Relaxed point defects in Al2SeO6 (P42/mnm)

Each is one defect in a periodic cell, named by the atoms that it adds and removes. Nearby atoms may have rearranged, and its site needn't be the most stable one. Unless it was free, the lattice is the bulk crystal's, which may come from another functional.

One interstitial Cu atom (Al20CuO60Se10, charge +1, atomic moments summing to 1.9 μB), loosely relaxed in r2SCAN:
91
Lattice="0 4.3522 8.4403 8.7044 -4.3522 0 4.3522 8.7044 0" pbc="T T T"
O 3.035 -1.236 0.049
O 1.426 1.378 0.079
O 5.217 -0.819 1.341
O 7.839 0.858 1.344
O 5.194 3.549 1.348
Al 6.541 -2.191 1.401
O 9.478 -0.757 1.367
O 3.701 0.97 1.362
Al 10.833 2.145 1.401
Al 6.552 2.226 1.393
Al 2.142 2.467 1.378
O 9.53 3.512 1.354
O 3.528 5.204 1.356
O 7.907 5.165 1.359
O 12.151 5.168 1.424
Al 6.521 6.313 1.415
Cu 2.145 0.039 1.462
O 5.067 7.645 1.516
Al 8.654 0.031 2.832
O 1.332 1.37 2.818
Al 8.726 4.348 2.839
Al 4.352 4.363 2.832
O 7.378 7.362 2.817
O 7.334 -1.327 2.872
Al 4.48 0.017 2.853
O 10.026 1.328 2.879
O 5.735 1.371 2.86
O 3.005 3.05 2.866
O 7.365 3.037 2.872
O 5.734 5.633 2.908
O 10.033 5.713 2.877
O 2.941 7.342 2.882
Al 4.221 8.67 2.856
O 3.47 0.895 4.178
O 7.813 0.908 4.226
Se 2.178 2.185 4.221
Se 6.534 2.202 4.225
Se 10.857 2.164 4.24
O 0.875 3.45 4.194
O 5.232 3.464 4.216
O 9.575 3.454 4.235
O 12.162 5.247 4.235
O 3.465 5.254 4.219
O 7.83 5.271 4.223
Se 6.528 6.53 4.237
Se 10.873 6.531 4.226
O 5.234 7.817 4.207
O 9.588 7.821 4.237
Al 8.704 -0.014 5.585
O 10.056 1.331 5.598
O 5.681 1.37 5.561
O 3.016 3.011 5.565
O 7.346 3.032 5.576
Al 4.353 4.364 5.587
Al 8.701 4.352 5.611
O 5.704 5.713 5.581
O 10.038 5.688 5.569
O 3 7.36 5.582
O 7.353 7.395 5.567
O 11.69 7.356 5.567
Al 4.354 8.706 5.611
Al 8.695 8.739 5.608
O 5.726 10.028 5.556
O 7.821 0.832 7.006
Al 6.532 2.169 7.032
O 0.808 3.471 6.985
Al 10.841 6.499 7.025
Al 6.549 6.572 7.032
Al 6.514 10.91 7.033
O 5.199 3.512 7.063
O 9.514 3.521 7.092
O 3.574 5.199 7.083
O 7.86 5.199 7.062
Al 2.191 6.538 7.063
O 5.185 7.884 7.076
O 9.519 7.878 7.061
O 3.539 9.565 7.069
O 7.888 9.576 7.092
O 7.409 3.064 8.434
Se 4.477 4.387 8.393
Se 8.663 4.377 8.421
O 9.962 5.629 8.429
O 5.7 5.658 8.415
O 7.421 7.445 8.427
O 11.659 7.373 8.417
O 3.083 7.494 8.42
Se 12.886 8.643 8.367
Se 4.361 8.734 8.421
Se 8.725 8.704 8.427
O 5.66 9.981 8.415
O 9.999 9.993 8.436

One interstitial Cu atom (Al20CuO60Se10, charge +3), loosely relaxed in r2SCAN:
91
Lattice="0 4.3522 8.4403 8.7044 -4.3522 0 4.3522 8.7044 0" pbc="T T T"
O 5.655 5.645 0.002
O 7.464 -1.357 0.071
O 1.253 1.318 0.074
O 7.878 0.831 1.337
O 9.555 3.498 1.347
O 5.194 7.84 1.341
Al 6.253 -2.202 1.395
O 5.166 -0.818 1.353
O 9.658 -0.712 1.378
O 3.554 0.785 1.355
Al 2.472 2.172 1.403
Al 6.494 2.178 1.394
Al 10.889 2.159 1.413
O 5.178 3.521 1.356
O 12.12 5.031 1.378
O 7.896 5.15 1.35
O 3.518 5.171 1.351
Al 6.579 6.492 1.397
Cu 8.715 -2.194 1.48
O 7.368 -1.363 2.787
Al 4.359 -0.02 2.841
O 1.359 1.334 2.793
Al 8.69 4.294 2.825
Al 4.381 4.378 2.835
Al 8.698 0.125 2.869
O 5.686 1.334 2.866
O 10.051 1.356 2.874
O 3.049 3.007 2.894
O 7.365 2.965 2.862
O 5.703 5.708 2.862
O 10.029 5.664 2.887
O 3.022 7.317 2.874
O 7.384 7.333 2.868
Al 4.376 8.547 2.875
O 3.446 0.87 4.21
O 7.791 0.867 4.238
Se 2.2 2.187 4.249
Se 6.506 2.172 4.224
O 9.608 3.438 4.215
O 0.885 3.451 4.185
O 5.26 3.47 4.223
O 3.457 5.23 4.229
O 7.808 5.197 4.212
O 12.198 5.23 4.186
Se 2.186 6.513 4.245
Se 6.556 6.499 4.228
Se 10.88 6.482 4.237
O 5.28 7.81 4.244
O 9.632 7.793 4.206
Al 8.715 -0.015 5.589
O 5.684 1.329 5.572
O 10.044 1.34 5.596
O 3.027 2.999 5.582
O 7.371 2.966 5.591
Al 8.695 4.314 5.58
Al 4.369 4.352 5.61
O 5.696 5.697 5.578
O 10.059 5.661 5.572
O 7.39 7.326 5.571
O 11.735 7.325 5.562
O 3.012 7.361 5.581
Al 4.367 8.703 5.617
Al 8.715 8.675 5.607
O 5.701 10.057 5.569
Al 6.528 2.127 7.036
Al 2.185 6.543 7.045
Al 6.497 6.547 7.036
Al 10.89 6.508 7.018
Al 6.584 10.834 7.048
O 7.892 0.772 7.099
O 0.881 3.49 7.057
O 5.219 3.519 7.091
O 9.525 3.538 7.099
O 3.501 5.159 7.091
O 7.84 5.177 7.055
O 9.552 7.845 7.079
O 5.201 7.894 7.082
O 3.529 9.532 7.084
O 7.876 9.486 7.077
O 3.09 3.044 8.436
Se 4.36 4.339 8.416
Se 8.706 4.476 8.372
O 5.631 5.63 8.434
O 9.991 5.662 8.429
O 3.095 7.413 8.415
O 7.42 7.379 8.438
O 11.788 7.355 8.429
Se 8.693 8.647 8.428
Se 4.382 8.726 8.434
O 9.976 9.962 8.412
Se 4.365 12.896 8.375

One interstitial Cu atom (Al20CuO60Se10, charge -1), loosely relaxed in r2SCAN:
91
Lattice="0 4.3522 8.4403 8.7044 -4.3522 0 4.3522 8.7044 0" pbc="T T T"
Se 4.707 0.037 0.005
Al 6.539 -2.177 1.444
O 9.551 -0.787 1.367
O 7.861 0.819 1.363
Al 10.837 2.121 1.414
Al 6.586 2.238 1.413
Al 2.233 2.285 1.438
O 5.213 3.543 1.369
O 9.562 3.539 1.365
O 7.874 5.146 1.37
O 3.506 5.17 1.371
Al 6.494 6.422 1.442
O 5.356 -0.793 1.504
O 3.422 0.88 1.51
O 12.07 5.144 1.507
O 5.316 7.837 1.501
Al 4.339 0.005 2.832
Al 8.694 -0.007 2.839
O 5.693 1.393 2.85
Al 4.361 4.358 2.838
Al 8.724 4.366 2.838
Al 4.387 8.703 2.828
O 7.415 -1.379 2.9
O 1.307 1.421 2.873
O 10.016 1.352 2.869
O 7.403 3.009 2.866
O 3.022 3.053 2.899
O 5.7 5.662 2.904
O 10.01 5.736 2.903
O 3.021 7.321 2.853
O 7.42 7.282 2.882
O 3.443 0.861 4.215
O 7.789 0.86 4.201
Se 2.183 2.178 4.217
Se 6.53 2.182 4.208
Se 10.879 2.184 4.208
O 0.923 3.497 4.221
O 5.27 3.496 4.209
O 9.624 3.499 4.199
O 3.446 5.239 4.214
O 7.799 5.211 4.235
O 12.154 5.213 4.225
Se 6.544 6.525 4.228
Se 10.894 6.528 4.228
O 5.273 7.823 4.221
O 9.635 7.85 4.233
O 5.656 1.384 5.534
O 7.414 2.975 5.532
O 3.019 7.402 5.53
O 5.696 10.009 5.535
Al 8.732 0.002 5.604
O 10.002 1.429 5.552
O 3.059 2.936 5.562
Al 8.699 4.345 5.597
Al 4.332 4.358 5.608
O 5.697 5.74 5.583
O 10.021 5.701 5.569
O 11.732 7.317 5.585
O 7.408 7.357 5.565
Al 4.359 8.703 5.598
Al 8.731 8.715 5.594
O 7.716 0.797 6.928
O 0.947 3.477 6.929
O 5.354 3.564 6.932
O 3.4 5.227 6.93
Al 6.534 2.181 6.989
Al 10.839 6.472 7.022
Al 2.225 6.643 6.992
Al 6.588 6.589 7.022
Al 6.488 10.771 6.995
O 9.551 3.566 7.065
O 7.863 5.172 7.07
O 5.214 7.892 7.065
O 9.564 7.891 7.072
O 3.507 9.519 7.066
O 7.874 9.493 7.066
O 7.453 3.02 8.437
Cu 2.188 4.356 8.429
Se 8.694 4.351 8.438
O 9.946 5.633 8.438
O 5.792 5.758 8.438
O 1.377 5.913 8.436
O 11.635 7.303 8.438
O 7.479 7.429 8.438
O 3.133 7.453 8.436
Se 4.36 8.707 8.438
Se 8.731 8.711 8.438
Se 12.719 8.673 8.434
O 5.587 9.961 8.439
O 9.972 10.041 8.438
O 7.345 11.5 8.434

One interstitial Cu atom (Al20CuO60Se10, charge -3, atomic moments summing to 1.9 μB), loosely relaxed in r2SCAN:
91
Lattice="0 4.3522 8.4403 8.7044 -4.3522 0 4.3522 8.7044 0" pbc="T T T"
Cu 2.189 0.017 0.007
Al 6.526 -2.179 1.432
Al 10.852 2.133 1.404
Al 6.59 2.207 1.423
Al 2.216 2.293 1.441
O 5.218 3.53 1.373
O 9.554 3.527 1.37
O 7.848 5.116 1.386
O 3.526 5.178 1.379
Al 6.495 6.437 1.428
O 5.322 -0.808 1.52
O 9.606 -0.775 1.477
O 3.45 0.918 1.53
O 7.85 0.866 1.462
O 12.068 5.143 1.522
O 5.268 7.8 1.532
Al 4.335 0.019 2.826
Al 8.696 0.005 2.842
Al 4.368 4.352 2.836
Al 8.72 4.356 2.834
Al 4.381 8.693 2.825
O 7.403 -1.376 2.905
O 1.322 1.397 2.888
O 5.68 1.399 2.875
O 10.029 1.362 2.878
O 3.033 3.047 2.916
O 7.381 3.022 2.883
O 5.716 5.649 2.899
O 10.009 5.726 2.901
O 3.016 7.33 2.857
O 7.411 7.293 2.878
O 3.449 0.863 4.225
O 7.793 0.862 4.217
Se 2.183 2.178 4.22
Se 6.528 2.182 4.219
Se 10.882 2.185 4.205
O 0.916 3.487 4.226
O 5.263 3.497 4.217
O 9.615 3.496 4.193
O 3.458 5.241 4.199
O 7.81 5.221 4.22
O 12.164 5.217 4.226
Se 6.544 6.526 4.22
Se 10.893 6.529 4.223
O 5.267 7.82 4.219
O 9.624 7.85 4.23
O 5.653 1.375 5.542
O 10.024 1.405 5.54
O 7.402 2.978 5.533
O 3.027 7.401 5.512
O 7.39 7.373 5.549
O 5.707 10.002 5.54
Al 8.732 -0.009 5.612
O 3.053 2.945 5.563
Al 4.331 4.373 5.606
Al 8.701 4.356 5.596
O 5.692 5.743 5.558
O 10.035 5.712 5.555
O 11.729 7.323 5.576
Al 4.366 8.701 5.596
Al 8.726 8.708 5.596
O 7.716 0.791 6.918
O 0.918 3.456 6.912
O 5.322 3.546 6.916
O 3.455 5.275 6.901
Al 6.525 2.174 7.008
O 9.609 3.575 6.956
O 7.853 5.22 6.971
Al 10.854 6.485 7.028
Al 2.217 6.641 6.991
Al 6.593 6.56 7.011
O 7.849 9.468 7.048
Al 6.495 10.793 7.008
O 5.217 7.88 7.059
O 9.556 7.879 7.062
O 3.526 9.528 7.055
O 7.363 2.938 8.439
Se 4.653 4.388 8.434
Se 8.717 4.354 8.438
O 5.796 5.739 8.436
O 10.005 5.673 8.436
O 1.357 5.976 8.437
O 11.663 7.332 8.437
O 7.468 7.416 8.437
O 3.135 7.469 8.437
Se 4.365 8.703 8.437
Se 8.71 8.699 8.436
Se 12.779 8.696 8.438
O 5.595 9.948 8.437
O 9.94 10.006 8.439
O 7.369 11.462 8.439

One interstitial Cu atom (Al20CuO60Se10, charge -2, atomic moments summing to 1 μB), loosely relaxed in r2SCAN:
91
Lattice="0 4.3522 8.4403 8.7044 -4.3522 0 4.3522 8.7044 0" pbc="T T T"
Se 4.647 0.036 -0.001
Al 6.538 -2.175 1.44
O 9.56 -0.766 1.379
O 7.86 0.821 1.363
Al 10.847 2.131 1.411
Al 6.575 2.227 1.408
Al 2.227 2.27 1.43
O 5.213 3.54 1.373
O 9.562 3.536 1.364
O 7.864 5.125 1.38
O 3.506 5.172 1.375
Al 6.494 6.438 1.431
O 5.346 -0.802 1.509
O 3.457 0.906 1.53
O 12.079 5.156 1.512
O 5.267 7.801 1.533
Al 4.343 0.012 2.825
Al 8.696 -0.001 2.84
Al 4.36 4.357 2.835
Al 8.723 4.359 2.836
Al 4.38 8.696 2.827
O 7.41 -1.372 2.901
O 1.311 1.412 2.876
O 5.701 1.389 2.857
O 10.017 1.357 2.87
O 7.401 3.005 2.864
O 3.012 3.06 2.899
O 5.715 5.647 2.903
O 10.013 5.729 2.903
O 3.008 7.328 2.863
O 7.416 7.289 2.883
O 3.451 0.863 4.219
O 7.794 0.862 4.203
Se 2.183 2.178 4.217
Se 6.532 2.181 4.209
Se 10.878 2.186 4.215
O 0.916 3.494 4.217
O 5.266 3.491 4.207
O 9.615 3.497 4.202
O 3.454 5.245 4.206
O 7.81 5.213 4.232
O 12.158 5.219 4.228
Se 6.546 6.523 4.222
Se 10.892 6.528 4.226
O 5.266 7.816 4.229
O 9.63 7.847 4.232
O 5.661 1.377 5.534
O 7.412 2.981 5.531
O 3.004 7.416 5.531
O 5.707 10.001 5.535
Al 8.728 -0.006 5.61
O 10.007 1.421 5.553
O 3.056 2.945 5.558
Al 4.339 4.365 5.609
Al 8.701 4.351 5.598
O 5.711 5.733 5.573
O 10.023 5.705 5.571
O 11.723 7.321 5.577
O 7.407 7.353 5.565
Al 4.36 8.705 5.6
Al 8.729 8.71 5.595
O 7.726 0.807 6.925
O 0.911 3.45 6.905
O 5.345 3.553 6.924
O 3.451 5.262 6.901
Al 6.535 2.18 6.994
Al 10.849 6.482 7.027
Al 2.225 6.626 7.003
Al 6.578 6.579 7.025
Al 6.493 10.79 7.004
O 9.56 3.585 7.055
O 7.862 5.174 7.07
O 5.213 7.89 7.06
O 9.565 7.888 7.072
O 3.507 9.522 7.062
O 7.865 9.476 7.055
O 7.454 3.026 8.437
Se 8.7 4.349 8.439
Cu 2.185 4.355 8.43
O 9.947 5.64 8.438
O 5.778 5.754 8.437
O 1.35 5.957 8.436
O 11.646 7.307 8.439
O 7.477 7.422 8.437
O 3.132 7.462 8.438
Se 4.36 8.707 8.438
Se 8.724 8.714 8.436
Se 12.777 8.673 8.437
O 5.587 9.952 8.438
O 9.971 10.036 8.438
O 7.37 11.456 8.438

One interstitial Cu atom (Al20CuO60Se10, atomic moments summing to 1 μB), loosely relaxed in r2SCAN:
91
Lattice="0 4.3522 8.4403 8.7044 -4.3522 0 4.3522 8.7044 0" pbc="T T T"
O 7.462 -1.366 0.041
O 5.667 5.658 -0.001
O 1.492 1.452 0.06
O 7.854 0.822 1.343
Al 6.322 -2.27 1.439
Cu 8.751 -2.304 1.351
O 5.193 -0.855 1.352
O 9.648 -0.697 1.353
O 3.617 0.796 1.374
Al 2.48 2.174 1.368
Al 6.511 2.178 1.392
Al 10.881 2.159 1.405
O 5.223 3.548 1.363
O 9.534 3.509 1.364
O 3.535 5.181 1.365
O 7.876 5.166 1.354
Al 6.536 6.541 1.421
O 5.207 7.759 1.491
O 11.935 5.057 1.629
O 7.335 -1.352 2.84
Al 4.385 -0.036 2.846
Al 8.692 0.064 2.841
O 1.375 1.339 2.813
Al 8.677 4.314 2.839
Al 4.382 4.375 2.833
O 5.692 1.343 2.858
O 10.038 1.341 2.872
O 3.067 3.008 2.869
O 7.364 2.98 2.857
O 5.736 5.664 2.894
O 9.931 5.721 2.941
O 3.002 7.286 2.903
O 7.415 7.314 2.891
Al 4.337 8.57 2.852
O 3.459 0.86 4.201
O 7.797 0.879 4.201
Se 2.193 2.17 4.214
Se 6.515 2.171 4.22
O 9.598 3.444 4.224
O 0.891 3.459 4.18
O 5.26 3.47 4.212
O 3.465 5.213 4.234
O 7.794 5.193 4.24
O 12.173 5.214 4.232
Se 2.178 6.5 4.246
Se 6.549 6.504 4.233
Se 10.877 6.497 4.238
O 5.267 7.799 4.247
O 9.623 7.826 4.239
O 5.646 1.368 5.549
O 5.723 10.031 5.55
Al 8.699 -0.01 5.583
O 10.058 1.34 5.592
O 3.041 2.98 5.559
O 7.352 2.998 5.566
Al 4.378 4.334 5.608
Al 8.698 4.321 5.593
O 5.696 5.695 5.588
O 10.035 5.676 5.583
O 3.023 7.349 5.586
O 7.384 7.331 5.581
O 11.716 7.32 5.555
Al 4.371 8.7 5.615
Al 8.702 8.696 5.607
O 7.794 0.791 6.9
Al 6.56 2.101 7.021
O 0.852 3.43 6.955
Al 6.51 6.54 7.042
Al 10.874 6.504 7.022
Al 6.55 10.87 7.029
O 5.227 3.501 7.086
O 9.547 3.557 7.077
O 3.557 5.165 7.076
O 7.835 5.166 7.062
Al 2.215 6.553 7.065
O 5.242 7.913 7.073
O 9.53 7.862 7.072
O 3.542 9.535 7.068
O 7.861 9.507 7.078
Se 4.317 12.871 8.343
O 3.081 3.061 8.436
Se 4.378 4.324 8.42
Se 8.708 4.438 8.391
O 5.648 5.634 8.436
O 9.956 5.669 8.421
O 11.714 7.285 8.414
O 7.428 7.385 8.439
O 3.184 7.462 8.415
Se 4.405 8.748 8.432
Se 8.695 8.674 8.433
O 9.96 9.973 8.415

One interstitial Cu atom (Al20CuO60Se10, charge +2, atomic moments summing to 1 μB), loosely relaxed in r2SCAN:
91
Lattice="0 4.3522 8.4403 8.7044 -4.3522 0 4.3522 8.7044 0" pbc="T T T"
O 7.402 -1.28 -0.001
O 10.005 5.635 0.001
O 3.032 -1.25 0.071
O 1.317 1.247 0.072
O 7.853 0.854 1.35
Al 6.528 -2.176 1.396
O 5.211 -0.815 1.351
O 9.475 -0.784 1.365
O 3.688 0.971 1.374
Al 10.844 2.135 1.404
Al 6.562 2.217 1.401
Al 2.131 2.437 1.405
O 5.181 3.525 1.351
O 9.553 3.499 1.353
O 7.932 5.137 1.366
O 3.519 5.179 1.352
O 12.194 5.167 1.352
Al 6.572 6.268 1.401
O 5.012 7.733 1.373
Cu 2.173 0.001 1.525
Al 8.661 0.023 2.839
O 1.32 1.358 2.818
Al 8.744 4.329 2.844
Al 4.352 4.353 2.836
O 7.383 7.35 2.814
O 7.35 -1.345 2.87
Al 4.492 0.023 2.867
O 10.034 1.32 2.883
O 5.74 1.369 2.87
O 2.997 3.036 2.884
O 7.372 3.028 2.879
O 5.704 5.673 2.878
O 10.058 5.694 2.871
O 2.96 7.336 2.874
Al 4.209 8.68 2.868
O 3.463 0.889 4.194
O 7.816 0.896 4.238
Se 2.178 2.183 4.243
Se 6.542 2.198 4.234
Se 10.863 2.153 4.24
O 0.876 3.44 4.216
O 9.588 3.444 4.241
O 5.238 3.466 4.222
O 3.463 5.244 4.223
O 12.164 5.243 4.241
O 7.825 5.261 4.217
Se 6.526 6.522 4.237
Se 10.879 6.527 4.232
O 5.242 7.826 4.191
O 9.597 7.813 4.24
Al 8.702 -0.015 5.598
O 10.055 1.315 5.604
O 5.694 1.36 5.575
O 3 3.014 5.594
O 7.358 3.02 5.587
Al 8.706 4.346 5.615
Al 4.349 4.36 5.594
O 5.697 5.713 5.581
O 10.046 5.685 5.571
O 3.004 7.344 5.584
O 7.352 7.388 5.565
O 11.708 7.35 5.583
Al 4.353 8.693 5.617
Al 8.702 8.728 5.617
O 5.709 10.04 5.583
Al 6.527 2.177 7.043
Al 10.854 6.496 7.032
Al 6.555 6.563 7.035
O 7.861 0.84 7.071
O 0.797 3.513 7.104
O 5.192 3.512 7.069
O 9.512 3.501 7.103
O 3.552 5.185 7.103
O 7.871 5.197 7.065
Al 2.174 6.522 7.054
O 5.172 7.861 7.086
O 9.536 7.868 7.065
O 3.533 9.543 7.085
O 7.896 9.561 7.102
Al 6.527 10.884 7.06
Se 4.482 4.388 8.4
Se 8.667 4.376 8.425
O 9.979 5.625 8.432
O 5.699 5.651 8.422
O 3.045 7.442 8.429
O 7.428 7.436 8.432
O 11.706 7.405 8.424
Se 4.348 8.704 8.429
Se 8.742 8.683 8.429
Se 12.922 8.669 8.4
O 5.657 9.963 8.428
